Relaxed point defects in Cu2ZnGeTe2S2 (C2)

Each is one defect in a periodic cell, named by the atoms that it adds and removes. Nearby atoms may have rearranged, and its site needn't be the most stable one. Unless it was free, the lattice is the bulk crystal's, which may come from another functional.

One S vacancy (Cu16Ge8S15Te16Zn8), relaxed in r2SCAN:
63
Lattice="-10.1149 0 -5.0278 0 11.2958 0 14.9839 -16.9438 -5.1641" pbc="T T T"
Te 2.876 -6.935 -9.464
Cu 7.242 -11.227 -8.698
Cu 1.019 -8.44 -8.567
Cu 0.916 -2.897 -8.548
S 5.499 -9.846 -8.282
S -0.778 -7.089 -8.229
S -0.783 -1.411 -8.225
Ge 3.919 -5.079 -7.772
Ge 3.671 -11.068 -7.651
Ge 9.962 -13.893 -7.645
Ge -2.638 -2.618 -7.587
S 8.175 -12.552 -7.082
S 1.797 -9.903 -7.004
S 8.103 -7.143 -6.979
S 1.773 -4.306 -7.01
Cu 6.251 -8.443 -6.642
Cu 0.018 -5.695 -6.638
Cu 0.04 -0.01 -6.623
Cu 6.587 -2.424 -6.178
Te 4.381 -6.919 -5.817
Te 10.766 -9.817 -5.707
Te -1.833 -4.188 -5.673
Te 10.731 -4.192 -5.736
Te 4.375 -1.393 -5.727
Te -1.848 1.462 -5.691
Te -8.122 4.329 -5.673
Te -8.17 -1.356 -5.648
Zn 2.484 -8.574 -5.152
Zn 2.365 -3.065 -5.157
Zn 8.747 -11.395 -5.078
Zn 14.868 -8.584 -5.143
Zn 8.743 -5.827 -5.107
Zn -3.863 -0.15 -5.064
Zn -3.832 5.488 -5.069
Te 12.896 -12.68 -4.493
Te 6.693 -9.837 -4.524
Te 6.713 -4.233 -4.48
Te 0.433 -1.373 -4.468
Te -5.837 1.563 -4.468
Te 0.431 4.287 -4.467
Te -5.824 7.125 -4.473
Cu 4.768 -5.681 -3.61
Cu 4.808 -0.007 -3.582
Cu -7.214 11.008 -3.607
Cu -1.461 -2.824 -3.52
Cu -1.448 2.828 -3.54
S 3.076 -4.199 -3.188
S -3.224 -1.415 -3.16
S 3.083 1.441 -3.214
S -3.184 4.254 -3.144
Ge 7.463 -8.276 -2.594
Ge 1.246 0.221 -2.582
Ge 1.216 5.906 -2.58
Ge -5.023 8.622 -2.498
S 5.619 -1.388 -1.96
S -0.703 1.337 -1.986
S 5.631 4.268 -1.969
S -0.651 7.073 -1.906
Cu 3.859 -2.787 -1.578
Cu 3.862 2.876 -1.644
Cu -2.428 -0.097 -1.489
Cu -2.376 5.632 -1.51
Zn -0.202 3.014 -0.538
